Crystal record: CsNS3 (R3m)

This crystal was built from FrNO3 (R3m; itself a constructed crystal) by replacing O by S, then replacing Fr by Cs.

r2SCAN: meta-GGA DFT (our DFT code), gave the structure
HSE06: hybrid DFT (our DFT code), relaxed for itself
PBEsol: plane-wave DFT (our DFT code), relaxed for itself
PET-MAD-S 1.6: machine-learned potential, relaxed for itself

Computing times, on virtual CPUs of a shared Intel Xeon server
Method | k-points | One run
r2SCAN (our DFT code) | 8×8×8 | 3.3 min on 1 CPU
PBEsol (our DFT code) | 8×8×8 | 1.8 min on 1 CPU
MS-B86bl (VASP) | 8×8×8 | not given
r2SCAN+SOC (our DFT code) | 8×8×8 | 8.4 min on 2 CPUs
HSE06 (our DFT code) | 8×8×8 | 3.9 min on 8 CPUs
PET-MAD-S 1.6 | n/a | under 1 s on 1 CPU
One run is the wall time to compute the 5-atom cell from scratch, at fixed geometry with those k-points, plus any analysis of its bands, orbitals and charges, which differs between methods.

The formation energy's elemental references include the S8 molecule. A review of the runs doubts the band gap from HSE06 (our DFT code), as the cell may not be fully relaxed.

The crystal is trigonal (R3m). Its primitive cell in extended XYZ format, in Å:
5
Lattice="3.6105 2.0845 3.2213 -3.6105 2.0845 3.2213 0 -4.169 3.2213" pbc="T T T"
N 0 0 4.201
S 1.453 -0.839 4.168
S 0 1.677 4.168
S -1.453 -0.839 4.168
Cs 0 0 0.755

Property | Method and value
Band gap (eV) | r2SCAN gives 0.00, HSE06 gives 0.86, PBEsol gives 0.00
Formation energy (eV/atom) | r2SCAN gives −0.091, HSE06 gives 0.015, PBEsol gives −0.062, PET-MAD-S 1.6 gives −0.134
Volume per atom (Å³) | r2SCAN gives 29.09, HSE06 gives 31.82, PBEsol gives 26.82, PET-MAD-S 1.6 gives 29.32
Bulk modulus (GPa) | PET-MAD-S 1.6 gives 10
Harmonic-mean electron mass (m_e) | HSE06 gives 0.908
Harmonic-mean hole mass (m_e) | HSE06 gives 1.55
Highest TO phonon at Γ (cm⁻¹) | r2SCAN gives 810, HSE06 gives 854, PBEsol gives 808, PET-MAD-S 1.6 gives 844

It has no band gap in r2SCAN.

At 0 K, r2SCAN finds no imaginary vibration at the zone centre, though PBEsol finds almost no stiffness against one strain.